Relaxed point defects in TaNb2W2 (Cmcm)

Each is one defect in a periodic cell, named by the atoms that it adds and removes. Nearby atoms may have rearranged, and its site needn't be the most stable one. Unless it was free, the lattice is the bulk crystal's, which may come from another functional.

V in place of one Ta atom (Nb24Ta11VW24), relaxed in PBEsol:
60
Lattice="-9.638 0 0 3.2127 0 9.1173 8.0317 11.3901 0" pbc="T T T"
W -4.82 1.13 1.14
W -8.056 1.157 1.141
W -1.584 1.158 1.139
V 0.002 3.34 1.14
Ta -6.435 3.372 1.141
Ta -3.2 3.373 1.138
Nb -4.818 5.742 1.14
Nb -1.587 5.711 1.138
Nb 1.587 5.709 1.141
W -3.211 7.995 1.139
W 0.001 7.988 1.14
W 3.212 7.994 1.141
Nb -1.607 10.262 1.139
Nb 1.605 10.258 1.14
Nb 4.821 10.261 1.139
Nb -6.428 1.141 3.418
Nb -3.21 1.142 3.415
Nb -0.001 1.145 3.41
W -4.819 3.397 3.418
W -1.586 3.394 3.388
W 1.585 3.393 3.39
Nb -3.209 5.644 3.414
Nb 0 5.635 3.402
Nb 3.21 5.642 3.418
Ta -1.607 8.018 3.413
Ta 1.605 8.015 3.416
Ta 4.818 8.021 3.418
W 0 10.269 3.414
W 3.213 10.269 3.417
W 6.426 10.272 3.414
W -4.82 1.131 5.703
W -1.607 1.132 5.695
W 1.606 1.132 5.698
Ta -3.212 3.371 5.698
Ta 0.003 3.371 5.693
Ta 3.212 3.37 5.703
Nb -1.606 5.737 5.691
Nb 1.606 5.734 5.699
Nb 4.818 5.736 5.705
W 0.001 7.992 5.698
W 3.213 7.991 5.7
W 6.425 7.992 5.698
Nb 1.606 10.257 5.698
Nb 4.819 10.259 5.699
Nb 8.032 10.259 5.696
Nb -3.215 1.141 7.982
Nb 0.002 1.142 7.98
Nb 3.212 1.145 7.987
W -1.607 3.398 7.978
W 1.627 3.394 8.006
W 4.798 3.393 8.009
Nb 0.003 5.643 7.978
Nb 3.214 5.634 7.995
Nb 6.422 5.643 7.983
Ta 1.607 8.017 7.982
Ta 4.818 8.015 7.983
Ta 8.03 8.021 7.979
W 3.213 10.268 7.983
W 6.426 10.269 7.979
W 9.639 10.272 7.979

V in place of one Nb atom (Nb23Ta12VW24), relaxed in PBEsol:
60
Lattice="-9.638 0 0 3.2127 0 9.1173 8.0317 11.3901 0" pbc="T T T"
W -8.033 1.129 1.14
W -4.821 1.124 1.142
W -1.606 1.127 1.139
Ta -6.441 3.394 1.141
Ta -3.212 3.371 1.14
Ta 0.017 3.396 1.138
Nb -4.838 5.74 1.141
Nb -1.589 5.741 1.138
V 1.606 5.769 1.139
W -3.212 7.989 1.14
W 0.019 7.964 1.139
W 3.195 7.964 1.141
Nb 1.607 10.248 1.14
Nb -1.604 10.253 1.138
Nb 4.817 10.251 1.14
Nb -6.426 1.138 3.416
Nb -3.213 1.135 3.42
Nb 0 1.141 3.414
W -4.821 3.4 3.418
W -1.605 3.4 3.415
W 1.605 3.411 3.407
Nb -3.211 5.647 3.417
Nb 0.018 5.649 3.389
Nb 3.195 5.649 3.393
Ta -1.605 8.016 3.415
Ta 1.605 8.004 3.405
Ta 4.817 8.015 3.419
W 0.002 10.262 3.414
W 3.212 10.26 3.417
W 6.426 10.264 3.417
W -4.82 1.126 5.701
W -1.607 1.127 5.7
W 1.606 1.128 5.696
Ta -3.213 3.375 5.704
Ta 0.002 3.376 5.693
Ta 3.213 3.377 5.698
Nb -1.607 5.743 5.698
Nb 1.607 5.743 5.694
Nb 4.818 5.743 5.703
W 0.001 7.989 5.694
W 3.213 7.987 5.699
W 6.425 7.988 5.703
Nb 1.607 10.252 5.696
Nb 4.819 10.251 5.701
Nb 8.032 10.253 5.697
Nb -3.214 1.138 7.984
Nb 0 1.136 7.979
Nb 3.213 1.141 7.98
W -1.609 3.4 7.982
W 1.608 3.401 7.978
W 4.819 3.41 7.989
Nb -0.001 5.648 7.98
Nb 3.231 5.65 8.004
Nb 6.408 5.648 8.008
Ta 1.607 8.016 7.978
Ta 4.819 8.004 7.992
Ta 8.029 8.015 7.981
W 3.215 10.262 7.981
W 6.425 10.26 7.981
W 9.639 10.264 7.977

V in place of one W atom (Nb24Ta12VW23), relaxed in PBEsol:
60
Lattice="-9.638 0 0 3.2127 0 9.1173 8.0317 11.3901 0" pbc="T T T"
V -8.031 1.119 1.141
W -4.828 1.126 1.142
W -1.589 1.127 1.141
Ta -6.425 3.365 1.142
Ta -3.207 3.373 1.141
Ta 0.011 3.362 1.141
Nb -4.816 5.745 1.142
Nb -1.6 5.747 1.139
Nb 1.61 5.742 1.142
W -3.207 8.001 1.141
W 0.005 8 1.141
W 3.215 7.998 1.143
Nb -1.597 10.261 1.14
Nb 1.607 10.262 1.141
Nb 4.823 10.26 1.141
Nb -6.425 1.137 3.414
Nb -3.208 1.138 3.419
Nb 0.007 1.139 3.411
W -4.817 3.396 3.419
W -1.6 3.396 3.416
W 1.609 3.384 3.409
Nb -3.209 5.648 3.421
Nb 0.005 5.648 3.417
Nb 3.218 5.646 3.421
Ta -1.604 8.026 3.419
Ta 1.609 8.024 3.421
Ta 4.823 8.026 3.422
W 0.003 10.281 3.406
W 3.216 10.271 3.42
W 6.432 10.272 3.417
W -4.818 1.127 5.702
W -1.603 1.127 5.7
W 1.611 1.127 5.698
Ta -3.208 3.368 5.701
Ta 0.006 3.37 5.698
Ta 3.218 3.368 5.7
Nb -1.603 5.744 5.698
Nb 1.61 5.741 5.697
Nb 4.822 5.74 5.704
W 0.004 8.002 5.696
W 3.217 7.999 5.703
W 6.43 7.998 5.701
Nb 1.61 10.261 5.699
Nb 4.823 10.26 5.701
Nb 8.036 10.262 5.698
Nb -3.212 1.138 7.99
Nb 0.004 1.139 7.982
Nb 3.22 1.138 7.986
W -1.604 3.397 7.982
W 1.612 3.396 7.98
W 4.824 3.383 7.991
Nb 0.004 5.649 7.978
Nb 3.218 5.646 7.981
Nb 6.431 5.646 7.982
Ta 1.609 8.026 7.979
Ta 4.821 8.024 7.98
Ta 8.035 8.027 7.979
W 3.218 10.28 7.991
W 6.428 10.271 7.982
W 9.645 10.272 7.979
